Relaxed crystal structures

Ca5Mg4V6O24 (I4122), relaxed in r2SCAN+U+rVV10:
{"group": "I4_122", "cell": {"a": 12.36, "c": 12.369}, "sites": [["Ca", "4b", 0, 0, 0.5], ["Ca", "8f", 0.8809, 0.25, 0.125], ["Ca", "8f", 0.3762, 0.25, 0.125], ["Mg", "16g", -0.0006, 0.7543, 0.8758], ["V", "8c", 0, 0, 0.2499], ["V", "8f", 0.1273, 0.25, 0.125], ["V", "8f", 0.6278, 0.25, 0.125], ["O", "16g", 0.9591, 0.7944, 0.0295], ["O", "16g", 0.1559, 0.7159, 0.9265], ["O", "16g", 0.0568, 0.9027, 0.828], ["O", "16g", 0.0403, 0.6971, 0.7191], ["O", "16g", 0.8459, 0.784, 0.8222], ["O", "16g", 0.9471, 0.5943, 0.9096]]}

Ca5Ni4V6O24 (I4122), relaxed in r2SCAN+U+rVV10:
{"group": "I4_122", "cell": {"a": 12.331, "c": 12.253}, "sites": [["Ca", "4b", 0, 0, 0.5], ["Ca", "8f", 0.881, 0.25, 0.125], ["Ca", "8f", 0.3764, 0.25, 0.125], ["Ni", "16g", 0.9997, 0.752, 0.8755], ["V", "8c", 0, 0, 0.247], ["V", "8f", 0.1276, 0.25, 0.125], ["V", "8f", 0.6275, 0.25, 0.125], ["O", "16g", 0.9589, 0.7943, 0.0282], ["O", "16g", 0.1554, 0.7155, 0.927], ["O", "16g", 0.0557, 0.9011, 0.8311], ["O", "16g", 0.0397, 0.6966, 0.72], ["O", "16g", 0.8467, 0.7833, 0.8226], ["O", "16g", 0.9475, 0.5948, 0.9112]]}

Y2V2Si3O12 (I41/acd), relaxed in r2SCAN+U+rVV10:
{"group": "I4_1/acd", "origin": 2, "cell": {"a": 11.976, "c": 11.918}, "sites": [["Y", "16e", 0.1166, 0, 0.25], ["V", "16c", 0, 0, 0], ["Si", "8a", 0, 0.25, 0.375], ["Si", "16e", 0.3712, 0, 0.25], ["O", "32g", 0.9579, 0.0435, 0.1549], ["O", "32g", 0.1589, 0.9676, 0.0525], ["O", "32g", 0.0555, 0.1529, 0.9564]]}

Lu2V2Si3O12 (I41/acd), relaxed in r2SCAN+U+rVV10:
{"group": "I4_1/acd", "origin": 2, "cell": {"a": 11.871, "c": 11.864}, "sites": [["Lu", "16e", 0.1171, 0, 0.25], ["V", "16c", 0, 0, 0], ["Si", "8a", 0, 0.25, 0.375], ["Si", "16e", 0.3718, 0, 0.25], ["O", "32g", 0.9599, 0.0444, 0.1554], ["O", "32g", 0.1595, 0.9685, 0.0538], ["O", "32g", 0.0583, 0.1534, 0.9565]]}

Zn2V3O8 (P4332), relaxed in r2SCAN+U+rVV10:
{"group": "P4_332", "cell": {"a": 8.283}, "sites": [["Zn", "8c", 0.9959, 0.9959, 0.9959], ["V", "12d", 0.125, 0.3679, 0.8821], ["O", "8c", 0.3899, 0.3899, 0.3899], ["O", "24e", 0.1047, 0.1431, 0.3955]]}

Y2V2Si3O12 (I41/acd), relaxed in r2SCAN+U:
{"group": "I4_1/acd", "origin": 2, "cell": {"a": 12.003, "c": 11.962}, "sites": [["Y", "16e", 0.1165, 0, 0.25], ["V", "16c", 0, 0, 0], ["Si", "8a", 0, 0.25, 0.375], ["Si", "16e", 0.3712, 0, 0.25], ["O", "32g", 0.9579, 0.0426, 0.155], ["O", "32g", 0.159, 0.9676, 0.052], ["O", "32g", 0.0553, 0.153, 0.9562]]}

Y2V2Si3O12 (I-42d), relaxed in r2SCAN+U+rVV10:
{"group": "I-42d", "cell": {"a": 11.945, "c": 12.031}, "sites": [["Y", "8c", 0, 0, 0.2443], ["Y", "8d", 0.632, 0.25, 0.125], ["V", "16e", -0.0031, 0.2486, 0.8792], ["Si", "4a", 0, 0, 0], ["Si", "4b", 0, 0, 0.5], ["Si", "8d", 0.3737, 0.25, 0.125], ["Si", "8d", 0.8814, 0.25, 0.125], ["O", "16e", 0.958, 0.3043, 0.0269], ["O", "16e", 0.1536, 0.2103, 0.9123], ["O", "16e", 0.0529, 0.4096, 0.8388], ["O", "16e", 0.0335, 0.1985, 0.7166], ["O", "16e", 0.8465, 0.2971, 0.8178], ["O", "16e", 0.9554, 0.0935, 0.9127]]}

Y2V2Si3O12 (C2/c), relaxed in r2SCAN+U+rVV10:
{"group": "C2/c", "cell": {"a": 12.262, "b": 12.478, "c": 6.652, "beta": 113.27}, "sites": [["Y", "4b", 0, 0.5, 0], ["Y", "4e", 0, 0.2414, 0.25], ["V", "8f", 0.2809, 0.6591, 0.3751], ["Si", "4e", 0, 0.7232, 0.25], ["Si", "8f", 0.2443, 0.8927, 0.1328], ["O", "8f", 0.4496, 0.7066, 0.5291], ["O", "8f", 0.0966, 0.6352, 0.233], ["O", "8f", 0.3245, 0.6659, 0.1005], ["O", "8f", 0.1097, 0.4041, 0.3082], ["O", "8f", 0.2347, 0.8179, 0.3284], ["O", "8f", 0.3009, 0.5117, 0.3603]]}
